Relaxed crystal structures

Ba2LuO4 (I4/mmm), relaxed in r2SCAN:
{"group": "I4/mmm", "cell": {"a": 4.283, "c": 13.367}, "sites": [["Ba", "4e", 0, 0, 0.356], ["Lu", "2a", 0, 0, 0], ["O", "4c", 0, 0.5, 0], ["O", "4e", 0, 0, 0.1633]]}

Gd4Si3 (I-43d), relaxed in r2SCAN:
{"group": "I-43d", "cell": {"a": 8.876}, "sites": [["Gd", "16c", 0.0664, 0.0664, 0.0664], ["Si", "12a", 0.375, 0, 0.25]]}

NaCr2Te4 (P2/m), relaxed in r2SCAN:
{"group": "P2/m", "cell": {"a": 6.684, "b": 3.892, "c": 7.76, "beta": 90.18}, "sites": [["Na", "1a", 0, 0, 0], ["Cr", "1c", 0, 0, 0.5], ["Cr", "1h", 0.5, 0.5, 0.5], ["Te", "2m", 0.3365, 0, 0.7036], ["Te", "2n", 0.1662, 0.5, 0.2979]]}

MnPt5 (P4/mmm), relaxed in r2SCAN:
{"group": "P4/mmm", "cell": {"a": 3.915, "c": 11.81}, "sites": [["Mn", "2g", 0, 0, 0.1658], ["Pt", "2h", 0.5, 0.5, 0.1644], ["Pt", "2f", 0, 0.5, 0], ["Pt", "4i", 0, 0.5, 0.329], ["Pt", "1b", 0, 0, 0.5], ["Pt", "1d", 0.5, 0.5, 0.5]]}
